Relaxed structures: amorphous SiO2/HfO2 with an oxide layer of 50% Ga and 50% La

Each slab has the added oxide between SiO2 below and HfO2 above. Learned potentials melted, quenched and relaxed it. DFT then relaxed only its middle, for up to 12 steps.

A slab (Ga4Hf24La4O108Si24), relaxed in r2SCAN:
164
Lattice="10.5 0 0 0 10.5 0 0 0 29" pbc="T T F"
O 3.55 8.438 5.129
O 6.117 7.909 5.191
O 0.806 8.001 5.324
O 8.722 7.001 5.362
O 2.307 5.9 5.571
O 5.354 0.035 5.788
O 6.654 5.325 5.832
Si 2.321 7.546 5.751
Si 4.986 8.916 5.816
Si 7.18 6.887 5.921
O 6.625 2.439 6.193
Si 10.06 7.42 6.228
Si 6.469 0.862 6.713
O 7.717 10.283 6.657
O 0.992 3.598 6.764
Si 6.401 3.985 6.774
Si 1.484 5.181 6.819
O 0.138 6.085 6.989
O 4.889 4.062 7.344
O 9.618 8.591 7.28
O 7.299 7.582 7.407
O 2.421 7.739 7.366
O 4.834 8.659 7.422
Si 8.091 9.01 7.644
O 7.447 4.266 7.973
O 2.571 5.163 8.045
Si 1.266 2.675 8.099
O 0.709 1.144 8.212
Si 3.432 8.661 8.216
O 2.777 10.134 8.209
O 6.251 1.048 8.338
O 2.889 2.609 8.29
Si 3.678 4.028 8.41
O 7.748 9.631 9.146
Si 1.693 0.204 9.264
O 0.557 3.452 9.331
Si 7.714 4.687 9.472
O 8.657 5.986 9.573
O 3.705 7.892 9.603
Si 6.654 0.253 9.69
O 4.006 4.231 9.961
O 0.73 9.653 10.031
O 5.234 10.094 10.086
O 8.505 3.484 10.192
O 6.373 5.193 10.215
O 2.733 0.519 10.553
Si 10.091 3.42 10.637
O 6.854 1.47 10.822
O 10.047 7.606 10.799
Si 5.042 4.831 11.02
Si 9.379 6.192 10.998
Si 3.567 7.626 11.179
Si 4.127 10.462 11.203
O 10.315 4.902 11.336
Si 0.686 8.597 11.273
O 1.992 7.646 11.475
O 10.274 2.151 11.558
O 4.426 6.276 11.612
O 7.684 9.68 11.904
O 5.433 3.622 12.037
O 4.128 8.967 11.967
Si 5.989 2.058 12.131
O 4.678 1.081 12.225
O 8.355 6.294 12.294
O 0.277 9.238 12.721
La 8.999 0.723 12.787
La 6.865 8.189 13.127
O 6.929 1.933 13.425
O 0.562 6.295 13.573
Ga 9.3 5.666 13.765
O 0.888 3.745 14.407
O 2.619 8.151 14.381
O 8.783 4.1 14.527
Hf 0.632 8.089 14.464
O 3.56 5.684 14.643
O 7.789 9.851 14.647
O 5.351 7.777 14.928
Ga 1.658 5.316 14.995
O 9.01 7.007 15.053
Si 3.808 7.284 15.086
Si 10.084 3.487 15.314
O 9.754 1.916 15.573
O 4.361 2.287 15.7
Ga 4.093 4.119 15.844
O 10.066 9.349 15.818
La 6.801 1.888 15.897
O 0.976 6.811 16.063
Si 8.416 9.445 16.066
O 5.396 10.392 16.342
O 5.795 4.355 16.43
O 2.421 4.385 16.482
O 1.856 0.234 16.689
O 10.287 4.426 16.692
Ga 9.618 6.29 16.73
O 3.686 7.503 16.677
O 7.614 8.397 17.002
O 8.342 0.251 17.119
Hf 3.724 0.929 17.06
Hf 0.005 0.7 17.156
Hf 5.482 8.504 17.169
O 8.173 5.843 17.889
O 7.653 2.982 18.024
La 1.713 8.217 18.014
O 3.743 9.526 18.066
O 2.779 2.547 18.16
Hf 6.564 4.754 18.202
Hf 1.446 4.12 18.301
O 0.047 2.231 18.415
O 10.257 7.028 18.366
O 5.428 6.618 18.468
O 2.323 5.974 18.555
O 10.221 9.807 18.599
O 4.983 1.249 18.749
O 6.192 9.334 19.022
Hf 8.279 9.64 19.188
O 5.125 4.261 19.534
Hf 8.955 2.799 19.553
O 10.348 4.455 19.582
Hf 3.916 6.045 19.695
Hf 9.152 6.119 19.72
Hf 3.942 2.617 19.795
Hf 4.437 9.883 19.857
O 8.162 0.928 20.12
O 3.272 7.998 20.141
O 2.664 4.237 20.226
O 7.853 4.499 20.183
O 8.217 7.899 20.212
O 3.02 0.818 20.321
O 4.044 2.649 21.876
O 9.293 2.646 21.875
O 4.045 6.138 21.875
O 9.293 6.143 21.874
O 4.047 9.639 21.87
O 9.3 9.641 21.874
O 1.514 2.642 22.065
O 6.765 2.643 22.069
O 1.515 6.14 22.066
O 6.766 6.141 22.071
O 1.52 9.642 22.073
O 6.77 9.64 22.063
Hf 2.631 0.893 22.355
Hf 7.883 0.893 22.351
Hf 2.634 4.392 22.357
Hf 7.883 4.392 22.357
Hf 2.634 7.89 22.353
Hf 7.886 7.891 22.356
Hf 0.045 2.642 23.459
Hf 5.296 2.641 23.462
Hf 0.047 6.141 23.46
Hf 5.296 6.14 23.462
Hf 0.046 9.64 23.462
Hf 5.299 9.639 23.454
O 4 0.894 23.826
O 9.247 0.895 23.827
O 4.001 4.399 23.835
O 9.252 4.399 23.832
O 4.003 7.892 23.825
O 9.254 7.893 23.832
O 1.19 0.893 23.884
O 6.441 0.889 23.876
O 1.194 4.389 23.883
O 6.445 4.388 23.887
O 1.196 7.889 23.883
O 6.446 7.893 23.883

A slab (Ga4Hf24La4O108Si24), relaxed in r2SCAN:
164
Lattice="10.5 0 0 0 10.5 0 0 0 29" pbc="T T F"
O 10.174 3.996 5.474
O 0.719 6.55 5.542
O 10.313 9.225 5.635
O 7.575 3.194 5.776
O 9.475 1.37 5.866
O 2.319 4.42 5.853
O 6.128 1.006 5.952
O 4.923 3.544 6.127
Si 0.816 5 6.107
Si 9.132 2.937 6.183
Si 0.765 8.012 6.246
O 2.261 8.677 6.306
O 4.152 6.164 6.395
Si 10.264 0.127 6.519
Si 6.217 2.586 6.454
O 5.412 8.695 6.529
Si 3.755 4.588 6.626
O 3.888 0.28 6.706
O 1.303 0.606 6.735
Si 5.433 10.312 6.847
Si 2.505 10.096 7.108
Si 4.936 7.294 7.272
O 0.504 5.069 7.705
O 6.242 6.45 7.719
O 9.269 3.171 7.787
O 0.287 7.834 7.79
O 9.679 10.195 7.982
O 6.409 2.52 8.079
O 8.171 8.088 8.14
O 3.454 4.271 8.189
O 6.099 10.469 8.329
Si 9.619 8.668 8.54
Si 9.75 4.507 8.572
O 4.032 7.667 8.576
O 8.523 5.543 8.698
Si 7.463 6.754 8.711
O 2.544 9.824 8.7
Si 6.594 1.3 9.14
Si 2.949 4.527 9.649
Si 3.414 8.755 9.627
O 8.021 1.022 9.812
O 1.973 5.796 9.798
O 10.163 4.197 10.077
O 9.999 8.706 10.08
O 5.394 1.664 10.235
O 2.068 3.294 10.284
O 7.119 7.018 10.299
O 4.304 4.811 10.53
O 4.606 9.306 10.576
O 2.499 8.033 10.753
O 0.015 1.684 10.945
Si 0.588 3.267 10.969
O 2.86 0.81 11.153
Si 8.757 1.477 11.209
Si 1.944 6.585 11.209
Si 4.303 1.486 11.444
O 8.252 2.95 11.503
Si 10.26 8.337 11.623
O 0.477 6.884 11.78
Si 7.366 7.467 11.851
Ga 1.289 0.54 11.979
Si 3.978 4.577 12.112
O 4.064 2.933 12.173
O 8.805 8.115 12.241
Si 4.987 9.398 12.179
O 8.699 0.4 12.348
O 2.665 5.575 12.293
O 6.464 8.744 12.263
O 0.598 9.456 12.398
O 5.077 0.504 12.502
O 0.561 3.726 12.521
O 7.205 6.253 12.89
La 6.974 3.712 13.138
O 4.898 4.973 13.339
O 4.088 8.685 13.287
O 1.324 1.507 13.573
Si 0.511 2.928 13.956
La 8.383 9.978 14.431
O 9.551 2.584 14.492
O 7.142 1.826 14.588
Ga 7.607 6.499 14.775
O 3.982 2.318 14.976
O 8.065 4.738 14.971
O 8.935 7.69 15.065
O 1.438 3.478 15.176
O 6.166 9.827 15.18
Hf 4.422 8.523 15.298
La 3.779 4.815 15.447
O 2.967 7.076 15.448
Hf 2.298 1.258 15.456
O 5.927 6.897 15.604
Hf 5.53 1.238 15.81
O 0.8 10.371 15.803
O 3.685 10.368 15.814
Hf 8.189 2.964 16.034
O 6.104 3.512 16.137
La 0.581 7.11 16.4
O 7.263 1.396 17.099
O 9.734 5.006 17.304
O 1.835 1.797 17.369
O 9.648 2.118 17.401
O 4.702 8.423 17.446
O 1.974 5.209 17.511
Ga 5.729 6.906 17.514
O 9.597 8.903 17.45
O 4.638 1.926 17.609
O 4.808 5.258 17.656
Hf 0.63 10.243 17.79
Hf 0.666 3.543 17.881
O 1.74 8.484 17.873
Ga 5.699 3.48 17.955
O 7.307 6.915 18.46
O 7.415 3.583 18.664
Hf 8.264 1.475 18.909
Hf 8.678 5.269 19.005
Hf 8.437 8.668 19.03
Hf 3.436 8.898 19.007
Hf 3.265 1.676 19.059
Hf 3.294 5.132 19.082
O 7.31 10.257 19.11
O 2.082 0.041 19.189
O 2.083 3.422 19.322
O 9.811 0.102 19.425
O 4.598 3.56 19.542
O 9.922 3.673 19.524
O 4.116 6.985 19.544
O 9.699 6.965 19.536
O 4.514 0.017 19.56
O 3.338 1.766 21.161
O 8.589 1.768 21.166
O 3.33 5.252 21.164
O 8.58 5.252 21.166
O 3.337 8.756 21.163
O 8.589 8.756 21.164
O 0.613 1.758 21.356
O 5.864 1.761 21.358
O 0.607 5.255 21.36
O 5.856 5.26 21.365
O 0.613 8.753 21.352
O 5.859 8.757 21.36
Hf 4.748 0.011 21.648
Hf 9.999 0.005 21.646
Hf 9.995 7.004 21.648
Hf 4.743 3.509 21.651
Hf 9.989 3.505 21.652
Hf 4.743 7.008 21.651
Hf 2.08 1.757 22.744
Hf 7.331 1.76 22.748
Hf 2.075 5.253 22.748
Hf 2.079 8.753 22.744
Hf 7.329 8.758 22.746
Hf 7.326 5.258 22.752
O 3.371 0.009 23.112
O 8.622 0.01 23.113
O 3.367 3.506 23.122
O 8.617 3.509 23.127
O 3.367 7.005 23.119
O 8.619 7.006 23.117
O 0.932 0.003 23.171
O 6.183 0.009 23.174
O 0.925 3.504 23.178
O 6.176 3.509 23.18
O 0.928 7.006 23.176
O 6.178 7.012 23.181

A slab (Ga4Hf24La4O108Si24), relaxed in r2SCAN:
164
Lattice="10.5 0 0 0 10.5 0 0 0 29" pbc="T T F"
O 3.506 0.895 5.099
O 6.03 0.002 5.226
O 0.724 1.404 5.25
O 8.492 1.073 5.327
O 3.828 8.836 5.538
Si 4.524 10.298 5.762
Si 2.151 1.126 5.982
Si 9.848 1.529 6.107
O 1.508 7.546 6.1
Si 7.138 0.727 6.172
O 4.62 3.964 6.212
O 7.426 4.479 6.156
O 1.972 4.996 6.308
O 9.909 5.659 6.39
O 9.697 3.078 6.513
Si 2.565 8.672 6.583
O 6.497 2.115 6.743
O 1.912 10.171 6.704
Si 6.124 3.7 6.814
Si 0.924 6.165 6.774
O 2.488 2.455 6.878
Si 3.104 3.962 6.879
Si 8.919 4.444 6.861
O 4.598 0.019 7.4
O 9.974 0.565 7.42
O 7.571 10.186 7.356
O 3.237 8.404 8.057
Si 8.942 10.105 8.238
O 3.309 4.565 8.344
O 0.801 6.593 8.343
O 6.092 4.233 8.358
O 8.658 4.427 8.48
O 9.435 8.549 8.472
Si 4.135 9.627 8.685
Si 4.747 4.794 9.181
Si 0.034 7.69 9.241
O 5.365 8.909 9.484
O 3.304 0.12 9.58
O 4.801 6.352 9.559
O 8.542 0.047 9.737
O 1.035 8.722 10.001
Si 8.823 4.07 10.081
O 8.728 2.468 10.39
O 9.667 6.989 10.396
Si 5.183 7.641 10.465
O 4.725 3.998 10.617
O 7.545 4.867 10.711
Si 9.041 0.987 10.95
O 10.075 4.553 10.931
O 0.126 0.53 11.137
La 3.285 1.658 11.138
O 6.54 7.274 11.259
O 1.868 3.167 11.409
Si 0.786 9.566 11.36
O 4.043 7.99 11.581
Si 7.24 5.949 11.857
Si 9.929 7 11.974
O 2.22 9.881 12.036
Ga 0.907 4.417 12.169
Si 4.938 4.162 12.253
O 10.358 8.591 12.339
O 8.329 0.664 12.362
O 4.735 10.428 12.48
O 0.703 6.243 12.618
Si 3.659 9.222 12.568
O 5.062 2.624 12.682
O 8.545 6.489 12.672
O 3.609 4.907 12.815
O 6.179 5.105 12.799
Ga 5.295 1.122 13.821
Si 8.416 0.801 14.014
O 1.389 4.096 14.074
O 3.3 8.789 14.058
Si 2.943 4.666 14.291
O 9.71 1.734 14.38
O 6.966 1.42 14.463
La 1.024 7.882 14.732
O 8.665 9.857 14.781
O 3.866 0.931 14.947
O 3.92 3.627 15.051
O 2.76 6.05 15.058
O 1.554 10.158 15.105
Ga 0.357 0.912 15.608
Si 3.311 9.737 15.601
O 8.919 4.633 15.694
O 4.954 9.26 15.806
Hf 0.278 4.119 15.962
La 6.274 4.538 16.009
O 1.322 2.329 16.302
O 0.485 6.108 16.253
O 7.494 7.18 16.264
O 2.548 8.294 16.392
Hf 3.377 2.287 16.601
Ga 8.674 9.716 16.632
O 4.876 6.324 16.688
O 3.22 0.206 17.042
O 9.63 0.746 17.009
Hf 9.015 6.286 17.111
Hf 5.805 8.088 17.051
Hf 2.849 6.373 17.162
O 9.876 8.376 17.235
O 2.656 4.311 17.364
O 4.992 3.208 17.484
O 7.537 4.962 17.846
O 7.23 9.503 17.783
O 10.425 4.122 17.989
O 4.187 8.592 18.342
O 1.274 6.786 18.744
O 1.074 10.357 18.736
O 3.217 1.904 18.913
O 3.722 5.959 19.044
Hf 3.069 10.386 18.985
La 10.123 1.853 19.051
Hf 0.296 8.536 19.095
Hf 3.868 3.901 19.159
O 9.231 6.565 19.182
O 8.009 1.369 19.317
O 6.222 7.02 19.433
Hf 0.367 5.185 19.662
Hf 7.347 5.377 19.747
Hf 7.389 10.135 19.728
Hf 4.358 7.563 20.006
O 9.192 9.311 20.127
O 2.018 4.097 20.191
O 5.684 4.212 20.159
O 2.378 8.819 20.215
O 9.15 4.164 20.27
O 5.525 9.471 20.288
O 0.417 0.225 21.871
O 3.912 0.223 21.875
O 7.416 0.224 21.877
O 0.418 5.473 21.867
O 3.903 5.474 21.867
O 7.408 5.473 21.863
O 0.418 2.947 22.07
O 3.915 2.947 22.068
O 7.419 2.948 22.065
O 0.411 8.199 22.062
O 3.911 8.198 22.068
O 7.412 8.197 22.059
Hf 5.665 4.063 22.349
Hf 2.166 4.064 22.355
Hf 9.169 4.062 22.352
Hf 2.161 9.315 22.356
Hf 5.663 9.315 22.359
Hf 9.163 9.315 22.355
Hf 7.41 6.728 23.448
Hf 0.417 1.476 23.459
Hf 3.917 1.478 23.458
Hf 7.418 1.48 23.458
Hf 0.411 6.729 23.452
Hf 3.909 6.725 23.453
O 2.164 0.184 23.83
O 5.666 0.185 23.832
O 9.171 0.184 23.828
O 2.162 5.435 23.829
O 5.658 5.434 23.818
O 9.162 5.437 23.819
O 2.168 2.627 23.886
O 5.669 2.627 23.878
O 9.167 2.628 23.885
O 2.158 7.878 23.882
O 5.663 7.875 23.88
O 9.159 7.877 23.879

A slab (Ga4Hf24La4O108Si24), relaxed in r2SCAN:
164
Lattice="10.5 0 0 0 10.5 0 0 0 29" pbc="T T F"
O 4.682 3.587 5.229
O 3.889 1.062 5.313
O 7.399 4.626 5.341
O 5.248 6.187 5.306
O 4.439 8.883 5.403
O 0.279 1.008 5.746
O 2.062 2.992 5.666
Si 5.783 4.693 5.724
O 9.86 3.636 5.917
Si 3.622 2.554 5.952
O 8.658 9.953 6.002
O 9.553 6.292 6.075
Si 5.192 7.603 6.101
Si 4.602 10.347 6.11
Si 0.587 2.57 6.238
Si 8.778 4.847 6.241
O 6.201 0.14 6.278
O 6.732 8.081 6.378
O 0.325 8.695 6.513
Si 10.162 10.208 6.543
Si 7.301 9.563 6.781
Si 10.303 7.266 7.166
O 5.727 4.439 7.317
O 4.367 7.405 7.471
O 3.867 2.398 7.572
O 4.069 10.345 7.656
O 8.222 4.952 7.788
O 1.017 6.368 7.782
O 0.714 2.523 7.853
O 10.142 0.188 8.097
O 9.318 7.638 8.411
O 7.586 9.566 8.383
Si 6.739 4.906 8.474
Si 4.22 1.172 8.598
Si 10.347 1.604 8.864
Si 4.479 6.776 8.945
O 8.891 2.278 9.011
O 5.899 6.047 9.191
O 5.646 1.216 9.319
Si 1.523 5.709 9.261
O 3.147 6.059 9.387
Si 8.502 8.654 9.375
O 6.772 3.728 9.593
O 3.129 1.338 9.78
O 1.644 4.215 9.824
O 4.697 8.072 9.945
Si 7.995 2.865 10.192
O 7.366 7.907 10.238
O 0.529 1.312 10.268
O 0.623 6.53 10.357
O 9.36 9.383 10.566
Si 1.978 0.947 10.915
Si 5.901 1.062 10.913
Si 5.972 8.386 10.888
O 7.468 1.612 11.109
O 8.813 3.91 11.087
O 2.191 9.912 11.246
O 5.953 9.977 11.314
La 3.3 3.714 11.481
O 5.111 1.953 11.963
Si 0.352 6.481 11.96
O 2.18 2.014 12.105
O 9.483 7.329 12.232
O 5.929 7.425 12.19
Si 9.387 8.965 12.164
Si 9.224 4.143 12.604
O 0.12 4.967 12.57
O 1.606 7.108 12.735
Ga 1.965 8.903 12.729
O 0.171 9.5 13.015
O 3.805 8.576 13.101
O 8.153 9.509 13.062
O 4.171 5.641 13.154
Si 4.684 7.209 13.184
O 9.333 2.627 13.264
O 8.122 4.906 13.503
La 7.262 0.888 13.714
Si 9.795 2.377 14.84
O 5.126 7.27 14.765
O 1.965 9.341 14.917
O 0.794 2.897 14.989
Ga 4.444 5.403 15.031
O 9.365 0.857 15.148
O 3.836 3.619 15.099
Hf 8.069 5.123 15.461
La 10.389 9.145 15.455
La 4.106 9.24 15.494
O 6.039 0.446 15.688
O 8.768 3.298 15.7
O 2.769 5.874 15.914
O 9.454 6.453 15.909
Hf 2.163 3.827 16.007
O 6.139 5.356 16.013
O 4.446 7.581 17.55
O 2.157 2.541 17.555
O 0.998 4.929 17.638
O 0.892 7.609 17.573
O 0.383 10.318 17.638
Hf 6.211 0.73 17.669
O 8.066 4.917 17.707
O 7.993 10.082 17.701
O 4.215 10.281 17.724
O 7.805 7.363 17.788
O 4.292 5.06 17.883
Hf 2.633 6.399 17.914
Hf 9.716 6.354 17.938
Hf 6.104 6.184 17.981
Ga 9.382 0.816 18.256
O 7.586 2.06 18.277
O 4.869 2.14 18.402
Ga 3.117 1.227 18.537
O 9.927 2.477 18.957
Hf 8.157 3.681 19.241
Hf 0.838 9.029 19.169
Hf 1.077 3.596 19.25
Hf 7.837 8.771 19.279
Hf 4.382 8.854 19.251
Hf 4.293 3.763 19.357
O 2.623 7.841 19.398
O 9.68 7.774 19.428
O 6.04 7.615 19.546
O 6.221 4.736 19.612
O 6.133 10.203 19.593
O 9.767 4.974 19.683
O 2.591 5.101 19.702
O 2.594 10.331 19.692
O 9.561 10.266 19.815
O 2.697 2.52 19.917
O 0.901 3.866 21.389
O 4.4 3.866 21.388
O 7.895 3.868 21.391
O 0.91 9.116 21.385
O 4.412 9.116 21.389
O 7.906 9.118 21.385
O 0.903 1.145 21.578
O 4.404 1.144 21.585
O 7.903 1.148 21.582
O 0.904 6.395 21.582
O 4.407 6.395 21.585
O 7.905 6.395 21.584
Hf 2.654 0.031 21.868
Hf 6.154 0.031 21.871
Hf 9.653 0.033 21.864
Hf 2.654 5.282 21.869
Hf 6.154 5.28 21.873
Hf 9.653 5.282 21.871
Hf 0.901 2.617 22.972
Hf 4.401 2.619 22.974
Hf 7.901 2.618 22.975
Hf 0.907 7.869 22.97
Hf 4.409 7.869 22.975
Hf 7.907 7.869 22.972
O 2.65 3.916 23.346
O 6.144 3.913 23.349
O 9.646 3.913 23.345
O 2.659 9.167 23.346
O 6.16 9.165 23.348
O 9.657 9.164 23.337
O 2.648 1.474 23.394
O 6.152 1.471 23.399
O 9.653 1.47 23.395
O 2.656 6.725 23.394
O 6.158 6.721 23.4
O 9.658 6.722 23.399

A slab (Ga4Hf24La4O108Si24), relaxed in r2SCAN:
164
Lattice="10.5 0 0 0 10.5 0 0 0 29" pbc="T T F"
O 6.951 3.549 5.135
O 6.337 0.711 5.205
O 4.456 2.57 5.506
O 8.089 6.135 5.461
O 9.718 8.455 5.518
Si 6.037 2.273 5.646
O 7.079 8.586 5.687
O 1.895 8.942 5.669
O 0.237 0.528 5.812
O 2.039 2.406 6.142
Si 7.242 4.876 6.107
Si 8.378 7.651 6.053
Si 0.393 9.435 6.111
Si 6.135 9.835 6.126
O 3.613 6.975 6.197
O 4.548 9.423 6.176
O 5.799 5.492 6.501
Si 3.227 8.515 6.524
O 9.952 2.892 6.633
Si 0.662 1.818 6.718
Si 3.451 2.865 6.761
O 3.433 4.455 7.043
Si 4.321 5.8 7.067
O 6.229 2.314 7.244
O 8.01 4.345 7.452
O 8.595 7.397 7.64
O 6.647 10.227 7.624
O 0.296 9.447 7.724
Si 8.977 3.139 7.916
O 2.76 8.645 8.098
Si 6.831 1.205 8.245
O 3.767 2.085 8.179
O 0.946 1.65 8.329
O 8.358 1.677 8.347
O 4.397 6.359 8.563
Si 1.286 8.733 8.786
O 0.512 7.299 8.962
Si 9.376 7.372 9.076
O 9.83 3.345 9.291
O 5.956 1.52 9.581
Si 4.554 2.401 9.584
Si 0.122 1.958 9.708
O 4.754 4 9.765
Si 4.721 5.626 10.011
O 9.137 6.059 10.007
O 8.94 8.679 9.983
O 1.538 9.573 10.101
O 9.693 0.752 10.305
O 6.103 6.189 10.545
O 3.753 1.798 10.839
O 1.183 2.271 10.846
O 3.591 6.019 11.143
Si 9.21 9.914 11.075
O 1.065 5.707 11.441
Si 9.951 5.683 11.397
Si 2.414 1.779 11.749
Si 1.508 9.442 11.705
O 9.364 4.259 11.921
O 7.87 10.011 11.941
La 7.166 7.335 12.078
O 10.432 9.474 12.092
Si 2.388 6.368 12.159
O 2.089 8.025 12.208
O 2.283 0.222 12.278
O 9.451 6.834 12.436
O 2.415 2.751 12.999
Si 8.751 4.251 13.426
O 7.396 5.207 13.499
O 5.248 2.75 13.586
O 5.997 8.537 13.601
La 6.823 0.714 13.744
O 2.515 6.068 13.734
O 8.072 2.835 13.891
Ga 3.59 2.668 14.326
O 9.91 4.798 14.441
La 0.206 7.414 14.361
Hf 6.378 3.92 14.844
O 9.768 9.254 15.038
Si 5.324 8.594 15.068
O 4.98 10.198 15.144
O 3.939 7.842 15.384
O 3.14 4.01 15.601
O 5.38 5.52 15.577
O 2.947 1.487 15.654
O 6.013 2.199 15.899
Hf 3.248 6.044 15.892
O 7.703 0.264 16.018
O 8.781 6.962 15.999
O 7.81 4.533 16.24
O 6.5 8.169 16.157
O 1.149 6.087 16.353
Ga 6.962 6.31 16.398
Hf 9.802 4.915 16.479
Ga 3.963 0.241 16.586
Hf 8.671 8.975 16.592
Ga 2.192 2.856 16.677
Si 6.767 1.23 16.944
O 0.48 3.32 17.247
O 2.775 9.911 17.627
O 5.589 0.334 17.692
O 7.575 2.178 17.936
O 3.514 6.212 17.937
O 10.245 9.073 17.904
O 9.482 5.878 18.213
O 6.595 6.175 18.23
O 2.714 2.417 18.349
O 7.813 9.47 18.622
La 1.133 6.265 19.054
Hf 0.653 2.541 19.351
Hf 4.972 6.32 19.39
O 4.416 8.407 19.436
Hf 2.84 9.748 19.532
O 9.655 1.144 19.603
O 9.666 3.791 19.616
Hf 5.991 9.745 19.573
O 4.561 4.369 19.73
Hf 8.151 6.154 19.69
Hf 9.566 9.5 19.654
Hf 8.097 2.549 19.758
O 4.34 0.634 19.932
Hf 3.721 2.665 20.058
O 1.703 8.149 20.135
O 1.743 0.923 20.219
O 1.862 4.013 20.194
O 7.216 4.383 20.246
O 6.706 7.649 20.226
O 9.414 7.608 20.185
O 6.984 0.877 20.294
O 0.243 2.589 21.82
O 5.492 2.589 21.826
O 0.243 6.09 21.821
O 5.493 6.089 21.827
O 0.244 9.588 21.822
O 5.494 9.588 21.826
O 2.771 2.584 22.022
O 8.019 2.584 22.022
O 2.771 6.084 22.02
O 8.02 6.085 22.021
O 2.772 9.584 22.018
O 8.021 9.583 22.022
Hf 1.659 0.834 22.305
Hf 6.908 0.833 22.311
Hf 1.658 4.334 22.305
Hf 6.907 4.334 22.31
Hf 1.658 7.834 22.304
Hf 6.907 7.834 22.31
Hf 4.244 2.583 23.411
Hf 9.496 2.583 23.406
Hf 4.243 6.083 23.41
Hf 9.495 6.084 23.407
Hf 4.243 9.582 23.409
Hf 9.496 9.582 23.408
O 0.29 0.838 23.778
O 3.099 0.834 23.833
O 5.539 0.836 23.783
O 8.351 0.833 23.834
O 0.29 4.335 23.777
O 3.098 4.335 23.833
O 5.539 4.336 23.785
O 8.351 4.334 23.833
O 0.291 7.837 23.779
O 3.098 7.834 23.832
O 5.539 7.837 23.784
O 8.35 7.833 23.835

A slab (Ga4Hf24La4O108Si24), relaxed in r2SCAN:
164
Lattice="10.5 0 0 0 10.5 0 0 0 29" pbc="T T F"
O 7.549 8.555 5.269
O 10.416 8.448 5.406
O 9.002 6.321 5.45
O 5.518 10.246 5.613
O 6.22 2.295 5.801
Si 8.935 7.883 5.81
O 3.552 1.296 5.91
O 8.865 1.651 5.994
O 2.268 9.375 6.022
O 0.997 1.225 6.139
O 2.024 6.709 6.063
O 0.493 4.634 6.209
Si 5.123 1.172 6.291
O 8.237 4.099 6.26
Si 1.264 8.144 6.309
Si 6.49 9.203 6.348
Si 2.34 0.419 6.545
Si 7.66 2.62 6.513
Si 9.44 5.14 6.479
Si 1.809 5.321 6.929
Si 10.136 1.412 6.964
O 3.163 4.462 7.231
O 5.609 8.139 7.203
O 8.773 8.165 7.419
O 7.305 10.165 7.396
O 9.89 0.076 7.842
O 5.156 1.197 7.929
O 0.75 8.021 7.859
O 10.246 2.674 7.992
O 9.471 5.821 7.956
O 7.465 2.416 8.117
Si 8.641 9.618 8.121
O 2.434 0.303 8.155
O 1.423 5.681 8.482
O 5.323 3.706 8.629
Si 4.047 4.688 8.623
O 4.529 6.225 8.635
Si 0.167 6.698 8.655
Si 5.025 7.752 8.679
Si 6.013 2.256 8.826
O 3.753 8.69 9.096
Si 2.874 9.977 9.476
Si 10.326 2.777 9.632
O 6.258 7.782 9.666
O 8.335 9.341 9.724
O 3.352 4.477 10.061
O 0.019 7.242 10.173
O 1.327 2.536 10.347
O 10.272 4.293 10.346
O 3.765 0.448 10.408
O 6.049 1.867 10.357
O 1.637 9.402 10.355
O 9.304 1.878 10.55
Si 7.112 8.723 10.654
O 2.543 6.957 10.796
Si 1.258 7.946 11.004
Si 5.197 0.708 11.09
O 6.139 9.93 11.114
Si 3.191 5.56 11.245
Si 0.915 3.741 11.431
O 7.223 7.831 11.995
O 1.968 4.783 12.111
O 4.506 5.892 12.096
Si 9.571 1.678 12.185
O 10.273 0.309 12.543
O 4.886 1.2 12.554
O 0.127 2.961 12.64
O 1.072 8.077 12.59
O 8.303 1.95 13.154
Hf 5.945 6.832 13.198
La 1.406 10.147 13.945
Si 4.575 1.572 14.057
O 3.763 2.934 14.105
O 7.431 6.054 14.157
O 10.116 5.56 14.294
La 1.707 6.552 14.348
O 5.049 8.127 14.421
Ga 7.754 1.097 14.649
O 3.762 0.329 14.736
O 4.763 5.61 14.812
O 5.91 1.503 14.966
Si 8.778 6.095 15.059
O 7.416 9.859 15.096
O 1.098 1.427 15.255
La 10.359 3.281 15.269
Ga 3.91 4.131 15.422
O 1.857 8.394 15.576
O 2.135 4.689 15.686
O 9.054 7.551 15.683
Hf 5.483 9.827 15.658
O 8.569 1.849 16.141
Ga 5.124 6.838 16.133
O 8.565 4.923 16.213
O 6.222 8.216 16.73
Ga 8.072 8.337 17.017
La 2.575 1.305 17.072
O 3.929 3.455 17.175
O 3.568 6.687 17.248
O 3.794 9.674 17.211
O 6.031 0.139 17.476
O 5.902 5.906 17.541
O 1.036 3.265 17.558
Hf 2.21 8.347 17.632
O 1.038 6.512 17.654
O 1.09 10.057 17.657
O 6.687 3.119 17.819
Hf 2.368 4.905 17.831
Hf 7.613 1.273 17.876
Hf 7.571 4.968 17.997
O 8.677 9.82 17.96
O 8.515 6.942 18.312
O 3.947 1.387 19.052
O 9.184 1.566 19.07
Hf 5.07 3.086 19.129
O 9.196 4.583 19.125
Hf 4.921 10.002 19.107
Hf 10.327 10.233 19.145
Hf 10.236 6.46 19.192
Hf 4.905 6.671 19.214
Hf 0.017 3.047 19.272
O 3.8 4.858 19.292
O 3.562 8.29 19.295
O 0.666 8.323 19.537
O 1.156 4.853 19.646
O 6.131 8.342 19.645
O 1.106 1.321 19.674
O 6.415 1.338 19.679
O 6.362 4.894 19.738
O 5.122 3.094 21.315
O 10.375 3.097 21.305
O 5.124 6.59 21.314
O 10.375 6.589 21.304
O 5.128 10.09 21.312
O 10.378 10.089 21.304
O 2.402 3.085 21.506
O 7.649 3.089 21.509
O 2.402 6.585 21.509
O 7.651 6.588 21.51
O 2.405 10.086 21.503
O 7.652 10.088 21.505
Hf 1.292 1.335 21.788
Hf 6.54 1.338 21.798
Hf 1.289 4.836 21.791
Hf 6.537 4.839 21.8
Hf 1.292 8.334 21.789
Hf 6.54 8.339 21.798
Hf 3.873 3.084 22.899
Hf 9.127 3.088 22.892
Hf 3.874 6.584 22.899
Hf 9.128 6.586 22.893
Hf 3.875 10.084 22.896
Hf 9.129 10.087 22.89
O 2.728 1.333 23.32
O 5.17 1.338 23.27
O 7.983 1.337 23.32
O 10.422 1.34 23.258
O 2.727 4.833 23.321
O 5.168 4.839 23.273
O 7.98 4.838 23.323
O 10.421 4.841 23.265
O 2.728 8.336 23.32
O 5.17 8.337 23.269
O 7.982 8.339 23.321
O 10.422 8.337 23.261
